Relaxed point defects in MgSiAs2 (I-42d)

Each is one defect in a periodic cell, named by the atoms that it adds and removes. Nearby atoms may have rearranged, and its site needn't be the most stable one. Unless it was free, the lattice is the bulk crystal's, which may come from another functional.

Sb in place of one Si atom (As24Mg12SbSi11, charge -1), loosely relaxed in r2SCAN:
48
Lattice="-8.8759 2.9586 -5.3446 -2.9586 8.8759 5.3446 2.9586 8.8759 -5.3446" pbc="T T T"
Mg -5.867 8.948 -8.089
As -4.229 10.629 -7.002
As -7.569 13.255 -6.818
As -7.401 7.323 -6.659
Mg -3.002 8.911 -5.562
Si -5.889 6.066 -5.356
Sb -6.285 11.428 -5.406
Si -5.898 17.667 -5.364
Mg 2.902 8.896 -5.263
Mg -2.97 14.578 -5.259
Mg -8.789 8.96 -5.1
As -7.065 4.439 -4.134
As -1.348 10.347 -4.146
As 1.198 7.419 -4.01
As -4.652 7.553 -4.014
As -4.74 13.141 -3.971
As -7.178 16.231 -4.018
As -7.501 10.314 -3.238
Si -5.687 2.947 -2.896
Mg -8.804 5.842 -2.733
Mg -2.924 6.029 -2.698
Si -0.105 8.922 -2.73
Mg -2.984 11.731 -2.689
Si -5.906 14.759 -2.728
Si -0.035 14.693 -2.63
Si -5.952 8.802 -2.482
Mg -9.121 11.951 -2.144
As -4.358 4.26 -1.431
As -4.423 16.061 -1.429
As -1.461 1.713 -1.346
As -4.326 10.025 -1.275
As -1.563 13.454 -1.332
As -7.385 13.662 -1.292
As -7.371 7.416 -1.222
As -1.394 7.597 -1.249
As -10.525 10.005 -1.155
Mg -5.837 11.853 -0.242
Si -2.955 2.974 -0.04
Si -2.993 14.808 -0.036
Si -2.898 8.81 0.105
Mg -0.07 11.832 0.06
As -7.454 10.342 1.076
As -4.272 13.331 1.294
As -1.686 4.401 1.353
As -4.219 7.296 1.36
As -1.675 10.339 1.48
Mg -5.879 8.898 2.589
Si -2.971 11.914 2.685

Sb in place of one Si atom (As24Mg12SbSi11, charge -3), loosely relaxed in r2SCAN:
48
Lattice="-8.8759 2.9586 -5.3446 -2.9586 8.8759 5.3446 2.9586 8.8759 -5.3446" pbc="T T T"
Mg -5.925 11.826 -10.49
Mg -5.98 8.951 -8.041
Mg -5.869 14.65 -7.905
As -4.109 10.517 -7.366
As -7.5 7.269 -6.762
As -7.395 12.942 -6.638
Mg -3.06 9.141 -5.46
Sb -6.119 10.852 -5.533
Si -5.965 6.086 -5.421
Mg -8.785 14.687 -5.268
Si -5.892 17.723 -5.305
Mg -8.779 8.97 -5.216
Mg -3.03 14.539 -5.093
As -7.055 4.501 -4.09
As -4.739 7.591 -4.09
As 1.153 7.432 -3.976
As -1.334 10.472 -4.012
As -7.177 16.287 -3.959
As -4.859 13.21 -3.876
As -7.59 10.238 -3.301
Si -5.591 3.02 -2.95
Mg -2.986 6.021 -2.828
Si -0.093 8.929 -2.662
Mg -3.021 11.918 -2.652
Si -5.791 14.91 -2.668
Si 0.018 14.725 -2.579
Si -6.039 8.777 -2.492
Mg -9.085 11.989 -2.303
As -4.35 4.327 -1.374
As -4.323 9.998 -1.396
As -7.428 13.762 -1.386
As -1.475 1.664 -1.289
As -1.479 7.538 -1.325
As -1.461 13.465 -1.229
As -4.446 16.213 -1.207
As -7.361 7.407 -1.122
As -10.463 10.099 -1.15
Mg -5.862 11.883 -0.531
Si -2.931 3.009 -0.002
Si -2.958 8.767 0.036
Si -2.984 14.826 -0.017
As -7.34 10.409 1.025
As -4.309 13.279 1.211
As -1.621 4.407 1.413
As -4.225 7.295 1.409
As -1.741 10.318 1.369
Mg -5.914 8.895 2.645
Si -3.043 11.831 2.637

Sb in place of one Si atom (As24Mg12SbSi11, charge -2, atomic moments summing to 0.4 μB), loosely relaxed in r2SCAN:
48
Lattice="-8.8759 2.9586 -5.3446 -2.9586 8.8759 5.3446 2.9586 8.8759 -5.3446" pbc="T T T"
Mg -5.958 11.853 -10.565
Mg -5.919 8.96 -8.048
Mg -5.852 14.692 -7.966
As -4.133 10.553 -7.109
As -7.452 7.276 -6.729
As -7.487 13.08 -6.723
Sb -6.31 11.032 -5.56
Mg -2.98 8.981 -5.461
Si -5.934 6.062 -5.397
Mg -8.844 14.746 -5.263
Si -5.891 17.707 -5.332
Mg -8.797 8.947 -5.195
Mg -3.006 14.547 -5.135
As -7.071 4.47 -4.099
As -4.711 7.562 -4.058
As -1.349 10.436 -4.058
As 1.183 7.437 -3.983
As -7.168 16.282 -3.978
As -4.827 13.161 -3.947
As -7.555 10.248 -3.29
Si -5.646 2.994 -2.903
Mg -2.959 6.024 -2.78
Si -0.115 8.934 -2.703
Mg -3.013 11.884 -2.665
Si -5.823 14.836 -2.712
Si 0.005 14.722 -2.601
Si -5.989 8.785 -2.491
Mg -9.091 11.985 -2.264
As -4.353 4.307 -1.393
As -4.319 10.018 -1.356
As -7.403 13.716 -1.354
As -1.473 1.696 -1.32
As -1.453 7.572 -1.298
As -1.487 13.472 -1.263
As -4.41 16.132 -1.31
As -7.353 7.421 -1.152
As -10.475 10.075 -1.163
Mg -5.857 11.864 -0.399
Si -2.942 2.998 -0.013
Si -2.972 14.82 -0.012
Si -2.939 8.79 0.061
As -7.402 10.387 1.069
As -4.294 13.304 1.241
As -1.644 4.403 1.395
As -4.22 7.299 1.392
As -1.714 10.329 1.405
Mg -5.895 8.901 2.622
Si -3.016 11.867 2.643

Sb in place of one Si atom (As24Mg12SbSi11, atomic moments summing to 0.5 μB), relaxed in r2SCAN:
48
Lattice="-8.8759 2.9586 -5.3446 -2.9586 8.8759 5.3446 2.9586 8.8759 -5.3446" pbc="T T T"
Mg -5.935 8.841 -8.152
As -4.283 10.446 -6.96
As -7.555 13.286 -6.862
As -7.39 7.227 -6.673
Mg -2.992 8.867 -5.4
Sb -6.035 11.715 -5.368
Si -0.031 11.835 -5.367
Si -5.902 5.97 -5.339
Mg -8.889 8.868 -5.293
Mg 2.92 8.876 -5.32
Mg -2.929 14.71 -5.284
Si -5.903 17.695 -5.349
As -7.142 4.42 -4.076
As -1.353 10.366 -4.076
As -4.656 7.444 -3.987
As 1.214 7.427 -4.006
As -7.159 16.214 -4.03
As -4.584 13.315 -3.855
As -7.433 10.204 -3.606
Si -5.812 2.93 -2.816
Mg -8.837 5.929 -2.78
Mg -2.957 5.95 -2.663
Si -0.092 8.91 -2.729
Mg -2.944 11.764 -2.586
Si -0.02 14.746 -2.642
Si -5.9 14.814 -2.645
Si -5.944 8.787 -2.548
Mg -8.986 11.883 -2.422
As -4.439 4.213 -1.384
As -1.483 1.707 -1.329
As -7.398 7.476 -1.26
As -1.455 7.617 -1.302
As -4.413 10.067 -1.28
As -1.51 13.511 -1.293
As -7.379 13.587 -1.301
As -4.428 16.085 -1.329
As -10.426 10.067 -1.241
Mg -5.86 11.856 -0.076
Mg -0.052 11.837 0.045
Si -2.981 14.806 0.003
Si -2.937 8.84 0.063
As -7.514 10.334 1.2
As -1.73 4.43 1.318
As -4.24 13.327 1.343
As -4.22 7.359 1.375
As -1.69 10.342 1.41
Mg -5.904 8.888 2.653
Si -2.969 11.862 2.687

Sb in place of one Si atom (As48Mg24SbSi23, charge +1), relaxed in r2SCAN:
96
Lattice="-5.9172 5.9172 -10.6891 -8.8759 -8.8759 -5.3446 -8.8759 8.8759 5.3446" pbc="T T T"
As -13.079 -1.501 -14.729
Mg -14.742 0.051 -13.461
As -13.198 -4.368 -12.186
As -19.237 1.687 -12.047
As -13.317 1.686 -12.031
Mg -11.796 0.041 -10.715
Si -14.794 2.944 -10.689
Si -8.88 2.956 -10.703
Mg -11.856 5.873 -10.687
As -16.053 1.456 -9.358
As -19.409 4.415 -9.395
As -7.626 4.452 -9.379
As -10.18 7.4 -9.386
As -10.139 -4.432 -9.345
As -10.133 1.494 -9.344
As -13.541 4.413 -9.338
As -16.065 7.381 -9.335
As -13.391 -1.374 -9.183
Mg -5.956 2.898 -8.121
Si -20.646 5.919 -8.079
Si -8.933 5.907 -8.072
Si -8.873 0.005 -8.016
Mg -17.738 2.95 -8.016
Mg -11.829 2.964 -8.007
Si -14.797 5.902 -8.006
Mg -17.755 8.869 -8.012
Mg -11.853 8.873 -8.018
Mg -11.772 -3.005 -7.915
Si -14.8 0.058 -7.946
As -7.503 7.319 -6.844
As -10.362 -7.181 -6.685
As -10.339 -1.24 -6.653
As -7.383 1.266 -6.691
As -16.275 4.641 -6.669
As -10.339 4.654 -6.669
As -19.243 7.173 -6.676
As -13.311 7.169 -6.686
As -16.271 10.561 -6.675
As -16.252 -1.255 -6.644
As -13.302 1.302 -6.636
Mg -8.915 2.902 -5.371
Mg -14.795 8.854 -5.357
Si -11.833 11.83 -5.372
Mg -8.863 -2.951 -5.343
Si -11.838 0.004 -5.32
Si -5.915 -0.004 -5.347
Mg -20.663 2.913 -5.309
Mg -14.801 2.978 -5.302
Si -17.753 5.915 -5.345
Si -11.836 5.914 -5.344
Sb -5.914 5.913 -5.345
Mg -8.927 8.906 -5.312
As -10.59 -4.43 -4.04
As -13.099 -1.483 -4.001
As -7.176 -1.478 -4.005
As -16.498 1.479 -3.996
As -10.577 1.471 -3.983
As -4.665 1.485 -4.007
As -13.087 4.448 -3.994
As -16.494 7.394 -4.006
As -10.571 7.381 -3.996
As -13.076 10.331 -4.042
As -7.326 4.329 -3.849
Si -11.832 -2.963 -2.674
Si -5.918 -2.965 -2.674
Mg -14.799 -0.002 -2.672
Mg -8.881 -0.02 -2.674
Mg -2.964 -0.004 -2.671
Si -17.753 2.962 -2.665
Si -11.835 2.962 -2.661
Mg -14.794 5.921 -2.669
Si -11.832 8.872 -2.667
Si -5.924 2.896 -2.61
Mg -8.933 5.959 -2.565
As -10.346 -1.715 -1.343
As -4.442 -1.703 -1.345
As -13.313 1.689 -1.345
As -7.425 1.655 -1.301
As -16.274 4.226 -1.336
As -10.372 4.207 -1.301
As -4.464 4.211 -1.323
As -13.311 7.61 -1.333
As -10.339 10.132 -1.346
Mg -11.81 0.001 -0.03
Si -8.889 2.945 0.024
Si -2.969 2.949 -0.01
Si -14.786 2.958 -0.017
Mg -11.851 5.914 0.019
Mg -5.922 5.909 0.033
Si -8.88 8.876 0.014
As -13.538 4.423 1.343
As -7.629 4.433 1.343
As -10.147 7.393 1.336
Si -8.886 5.915 2.676
As -7.403 7.177 4
Mg -8.876 8.874 5.32

Sb in place of one Si atom (As24Mg12SbSi11, charge +1), relaxed in HSE06:
48
Lattice="-8.8759 2.9586 -5.3446 -2.9586 8.8759 5.3446 2.9586 8.8759 -5.3446" pbc="T T T"
Mg -5.975 8.817 -8.121
As -4.359 10.446 -6.852
As -7.499 13.22 -6.833
As -7.397 7.177 -6.682
Si -5.914 5.929 -5.35
Mg -2.956 8.856 -5.32
Sb -5.922 11.832 -5.344
Si -5.914 17.738 -5.349
As -7.163 4.415 -4.053
As -4.662 7.4 -4.002
As 1.242 7.416 -4.028
As -1.291 10.374 -4.027
As -7.155 16.248 -4.019
As -7.308 10.252 -3.849
As -4.526 13.397 -3.839
Mg -8.836 5.953 -2.785
Si -5.871 2.959 -2.742
Mg -2.962 5.914 -2.679
Si -0.061 8.861 -2.726
Si -0.002 14.783 -2.669
Si -5.907 8.819 -2.616
Mg -2.908 11.783 -2.563
Mg -8.932 11.879 -2.575
Si -5.92 14.838 -2.617
As -1.487 1.703 -1.341
As -4.451 4.215 -1.35
As -7.413 7.57 -1.322
As -1.486 7.615 -1.337
As -10.367 10.11 -1.313
As -4.445 10.11 -1.297
As -1.474 13.549 -1.308
As -7.383 13.55 -1.314
As -4.42 16.082 -1.311
Si -2.973 2.958 -0.023
Mg -5.873 5.935 -0.004
Mg -0.04 5.885 -0.035
Si -2.95 8.863 0.019
Mg -5.899 11.845 0.001
Mg -0.033 11.856 0.037
Si -2.967 14.795 0.005
As -1.728 4.438 1.317
As -7.584 10.336 1.302
As -4.217 13.316 1.342
As -4.206 7.395 1.355
As -1.701 10.353 1.352
Mg -5.905 8.88 2.666
Si -2.966 11.835 2.672
Mg -2.975 8.874 5.324

Sb in place of one Si atom (As24Mg12SbSi11, atomic moments summing to 0.5 μB), relaxed in HSE06:
48
Lattice="-8.8759 2.9586 -5.3446 -2.9586 8.8759 5.3446 2.9586 8.8759 -5.3446" pbc="T T T"
Mg -5.935 8.845 -8.15
As -4.295 10.457 -6.944
As -7.543 13.27 -6.844
As -7.39 7.223 -6.677
Mg -2.989 8.87 -5.394
Sb -6.03 11.719 -5.359
Si -0.028 11.832 -5.371
Si -5.901 17.701 -5.355
Si -5.908 5.965 -5.344
Mg -8.888 8.864 -5.292
Mg 2.924 8.877 -5.316
Mg -2.93 14.716 -5.286
As -7.129 4.414 -4.069
As -1.338 10.365 -4.069
As -4.668 7.442 -3.994
As 1.208 7.429 -4.006
As -7.149 16.22 -4.03
As -4.599 13.318 -3.863
As -7.419 10.214 -3.619
Si -5.81 2.929 -2.8
Mg -8.839 5.923 -2.78
Mg -2.956 5.95 -2.674
Si -0.089 8.907 -2.717
Si -5.946 8.789 -2.551
Mg -2.945 11.769 -2.591
Si -0.02 14.746 -2.643
Si -5.905 14.815 -2.639
Mg -8.988 11.88 -2.432
As -4.432 4.217 -1.381
As -1.482 1.705 -1.331
As -7.401 7.479 -1.265
As -1.458 7.612 -1.303
As -4.413 10.064 -1.288
As -1.509 13.516 -1.294
As -7.384 13.583 -1.302
As -4.428 16.081 -1.325
As -10.426 10.067 -1.244
Mg -5.86 11.852 -0.081
Si -2.981 14.802 0.005
Si -2.938 8.839 0.055
Mg -0.051 11.839 0.05
As -7.525 10.341 1.199
As -1.736 4.427 1.318
As -4.234 13.321 1.342
As -4.215 7.363 1.376
As -1.702 10.341 1.405
Mg -5.911 8.889 2.651
Si -2.968 11.859 2.69

Sb in place of one Si atom (As24Mg12SbSi11, charge -1), relaxed in HSE06:
48
Lattice="-8.8759 2.9586 -5.3446 -2.9586 8.8759 5.3446 2.9586 8.8759 -5.3446" pbc="T T T"
Mg -5.861 8.953 -8.088
As -4.229 10.641 -6.99
As -7.557 13.25 -6.805
As -7.395 7.317 -6.664
Mg -3.003 8.913 -5.554
Si -5.895 6.059 -5.352
Sb -6.275 11.432 -5.402
Si -5.897 17.67 -5.376
Mg 2.91 8.898 -5.258
Mg -2.976 14.579 -5.254
Mg -8.787 8.955 -5.105
As -7.049 4.43 -4.115
As -1.343 10.346 -4.135
As 1.193 7.423 -4.007
As -4.662 7.548 -4.011
As -4.769 13.136 -3.987
As -7.166 16.23 -4.021
As -7.497 10.32 -3.246
Si -5.676 2.936 -2.888
Mg -8.806 5.844 -2.739
Mg -2.926 6.027 -2.7
Si -0.099 8.925 -2.721
Mg -2.994 11.742 -2.695
Si -5.907 14.755 -2.72
Si -0.035 14.698 -2.639
Si -5.959 8.805 -2.483
Mg -9.118 11.945 -2.163
As -4.358 4.257 -1.425
As -4.425 16.051 -1.416
As -1.459 1.714 -1.344
As -1.394 7.597 -1.254
As -4.33 10.026 -1.283
As -1.56 13.463 -1.336
As -7.39 13.654 -1.289
As -7.372 7.417 -1.227
As -10.525 10.007 -1.163
Mg -5.833 11.853 -0.235
Si -2.958 2.969 -0.038
Si -2.988 14.802 -0.03
Si -2.898 8.811 0.096
Mg -0.069 11.837 0.059
As -7.459 10.344 1.063
As -1.691 4.404 1.344
As -4.265 13.327 1.3
As -4.22 7.306 1.359
As -1.688 10.342 1.47
Mg -5.892 8.899 2.595
Si -2.967 11.914 2.69

Sb in place of one Si atom (As24Mg12SbSi11, charge -2, atomic moments summing to 0.4 μB), relaxed in HSE06:
48
Lattice="-8.8759 2.9586 -5.3446 -2.9586 8.8759 5.3446 2.9586 8.8759 -5.3446" pbc="T T T"
Mg -5.949 11.85 -10.57
Mg -5.923 8.961 -8.047
Mg -5.853 14.695 -7.968
As -4.145 10.557 -7.101
As -7.438 7.262 -6.722
As -7.479 13.075 -6.714
Sb -6.338 11.008 -5.594
Mg -2.986 8.983 -5.455
Si -5.927 6.045 -5.388
Mg -8.839 14.757 -5.263
Si -5.889 17.709 -5.333
Mg -8.794 8.942 -5.206
Mg -3.023 14.55 -5.125
As -7.062 4.459 -4.083
As -4.718 7.558 -4.052
As -1.353 10.442 -4.051
As 1.179 7.445 -3.979
As -4.868 13.151 -3.985
As -7.152 16.277 -3.969
As -7.545 10.256 -3.312
Si -5.642 2.989 -2.888
Mg -2.959 6.022 -2.776
Si -0.113 8.944 -2.701
Mg -3.035 11.905 -2.681
Si -5.802 14.824 -2.714
Si 0.003 14.726 -2.616
Si -5.993 8.79 -2.489
Mg -9.077 11.981 -2.27
As -4.356 4.309 -1.384
As -4.324 10.028 -1.359
As -7.387 13.712 -1.355
As -1.473 1.7 -1.319
As -1.451 7.58 -1.303
As -1.483 13.482 -1.27
As -4.415 16.121 -1.294
As -7.355 7.427 -1.153
As -10.47 10.067 -1.174
Mg -5.846 11.871 -0.364
Si -2.949 2.996 -0.012
Si -2.962 14.817 -0.004
Si -2.937 8.796 0.055
As -7.411 10.388 1.071
As -4.277 13.303 1.257
As -1.65 4.403 1.382
As -4.222 7.308 1.38
As -1.715 10.333 1.398
Mg -5.905 8.896 2.629
Si -3.002 11.865 2.653

Sb in place of one Si atom (As24Mg12SbSi11, charge -3), relaxed in HSE06:
48
Lattice="-8.8759 2.9586 -5.3446 -2.9586 8.8759 5.3446 2.9586 8.8759 -5.3446" pbc="T T T"
Mg -5.914 11.83 -10.49
Mg -5.996 8.948 -8.043
Mg -5.868 14.645 -7.901
As -4.117 10.505 -7.371
As -7.501 7.25 -6.764
As -7.378 12.91 -6.625
Mg -3.057 9.136 -5.458
Sb -6.127 10.825 -5.543
Si -5.957 6.081 -5.427
Mg -8.767 14.693 -5.276
Si -5.891 17.73 -5.306
Mg -8.773 8.968 -5.226
Mg -3.045 14.533 -5.08
As -7.038 4.5 -4.085
As -4.757 7.603 -4.093
As 1.152 7.447 -3.973
As -1.331 10.474 -4.008
As -7.17 16.296 -3.95
As -4.905 13.198 -3.897
As -7.589 10.241 -3.309
Si -5.59 3.019 -2.939
Mg -2.989 6.034 -2.833
Si -0.097 8.933 -2.656
Mg -3.033 11.941 -2.665
Si -5.782 14.913 -2.67
Si 0.021 14.725 -2.589
Si -6.04 8.785 -2.486
Mg -9.079 11.993 -2.3
As -4.346 4.332 -1.373
As -4.31 9.998 -1.41
As -7.414 13.757 -1.391
As -1.475 1.666 -1.288
As -1.484 7.553 -1.317
As -10.46 10.095 -1.156
As -1.46 13.481 -1.228
As -4.44 16.197 -1.195
As -7.362 7.413 -1.117
Mg -5.849 11.879 -0.524
Si -2.933 3.011 -0.001
Si -2.963 8.773 0.046
Si -2.981 14.819 0.007
As -7.35 10.418 1.019
As -4.316 13.271 1.219
As -1.619 4.407 1.405
As -4.23 7.295 1.408
As -1.732 10.324 1.363
Mg -5.926 8.897 2.645
Si -3.043 11.826 2.632
